Relaxed surfaces of ZnGeCo2 (Fm-3m)

Miller indices refer to the conventional cell with roughly a = 5.7 Å. A slab's termination, or an adsorbate's site, needn't be the most stable one. Unless it was free, the lattice is the bulk crystal's, which may come from another functional.

A (110) slab (8 Co, 4 Ge and 4 Zn atoms), relaxed in RPBE:
16
Lattice="4.1245 0 0 0 5.7298 0 0 0 20.2067" pbc="T T F"
Zn 2.062 2.865 6.699
Ge 2.062 0 6.949
Co 0 1.403 7.118
Co 0 4.327 7.118
Zn 0 0 9.117
Co 2.062 1.435 9.073
Ge 0 2.865 9.058
Co 2.062 4.295 9.073
Ge 2.062 0 11.148
Co 0 1.43 11.134
Zn 2.062 2.865 11.089
Co 0 4.3 11.134
Co 2.062 1.462 13.089
Co 2.062 4.268 13.089
Ge 0 2.865 13.258
Zn 0 0 13.508

A (110) slab with C added as an adsorbate (1 C, 16 Co, 8 Ge and 8 Zn atoms, net moment 0.9 μB), relaxed in RPBE with the first 16 atoms held:
33
Lattice="4.1245 5.7298 0 -4.1245 5.7298 0 0 0 20.2067" pbc="T T F"
Zn -2.062 2.865 5.449
Zn 2.062 2.865 5.449
Ge -2.062 5.73 5.699
Ge 2.062 5.73 5.699
Co 0 1.403 5.868
Co 0 4.327 5.868
Co 0 7.133 5.868
Co 0 10.056 5.868
Ge 0 2.865 7.808
Co -2.062 4.295 7.823
Co 2.062 4.295 7.823
Co -2.062 7.165 7.823
Co 2.062 7.165 7.823
Ge 0 8.595 7.808
Zn 0 0 7.867
Zn 0 5.73 7.867
Zn 2.062 2.866 9.824
Ge -2.062 5.731 9.804
Zn 2.062 8.594 9.826
Co 0.017 1.415 9.925
Co -0.019 4.318 9.927
Ge 2.062 5.731 9.915
Co -0.017 7.145 9.925
Co 0.019 10.048 9.926
Co 2.062 4.199 11.83
Co 2.062 7.265 11.841
Co -2.062 4.375 11.881
Co -2.063 7.086 11.882
Ge 0.001 2.867 12.002
Ge -0.002 8.597 12.002
Zn 0.147 5.729 12.335
Zn 3.977 5.729 12.336
C -2.062 5.729 12.959

A (110) slab with CH3 added as an adsorbate (1 C, 16 Co, 8 Ge, 3 H and 8 Zn atoms, net moment 0.1 μB), relaxed in RPBE with the first 16 atoms held:
36
Lattice="4.1245 5.7298 0 -4.1245 5.7298 0 0 0 20.2067" pbc="T T F"
Zn -2.062 2.865 5.449
Zn 2.062 2.865 5.449
Ge -2.062 5.73 5.699
Ge 2.062 5.73 5.699
Co 0 1.403 5.868
Co 0 4.327 5.868
Co 0 7.133 5.868
Co 0 10.056 5.868
Ge 0 2.865 7.808
Co -2.062 4.295 7.823
Co 2.062 4.295 7.823
Co -2.062 7.165 7.823
Co 2.062 7.165 7.823
Ge 0 8.595 7.808
Zn 0 0 7.867
Zn 0 5.73 7.867
Zn -2.065 8.541 9.846
Co -0.019 1.424 9.886
Zn -2.065 2.916 9.854
Co 0.005 4.293 9.88
Ge -2.06 5.732 9.882
Ge 2.059 5.728 9.893
Co 0.013 7.167 9.881
Co -0.009 10.037 9.889
Co 2.094 4.178 11.79
Co 2.1 7.282 11.811
Co -2.009 4.395 11.927
Co -2.007 7.066 11.92
Ge 0.034 2.866 12.002
Ge 0.026 8.596 12.003
Zn 0.172 5.73 12.126
Zn 4.033 5.726 12.167
C -2.447 5.73 13.667
H -1.878 4.85 14.033
H -1.888 6.622 14.02
H -3.391 5.728 14.244

A (110) slab with CH3 added as an adsorbate (1 C, 16 Co, 8 Ge, 3 H and 8 Zn atoms, net moment 0.2 μB), relaxed in RPBE with the first 16 atoms held:
36
Lattice="4.1245 5.7298 0 -4.1245 5.7298 0 0 0 20.2067" pbc="T T F"
Zn -2.062 2.865 5.449
Zn 2.062 2.865 5.449
Ge -2.062 5.73 5.699
Ge 2.062 5.73 5.699
Co 0 1.403 5.868
Co 0 4.327 5.868
Co 0 7.133 5.868
Co 0 10.056 5.868
Ge 0 2.865 7.808
Co -2.062 4.295 7.823
Co 2.062 4.295 7.823
Co -2.062 7.165 7.823
Co 2.062 7.165 7.823
Ge 0 8.595 7.808
Zn 0 0 7.867
Zn 0 5.73 7.867
Zn -2.058 8.599 9.825
Co -0.001 1.43 9.883
Co 0 4.302 9.876
Ge -2.058 5.723 9.881
Ge 2.065 5.739 9.918
Co 0.016 7.161 9.883
Zn 2.067 8.563 9.873
Co 0.003 10.031 9.875
Co -2.069 4.267 11.811
Co 2.054 4.265 11.815
Co -2.068 7.206 11.808
Ge -0.002 2.874 11.979
Co 2.062 7.131 12.018
Ge -0.008 8.602 11.979
Zn -4.09 5.727 12.195
Zn -0.046 5.731 12.191
C 2.191 6.755 14.047
H 1.772 5.805 14.404
H 3.219 6.827 14.435
H 1.612 7.584 14.478
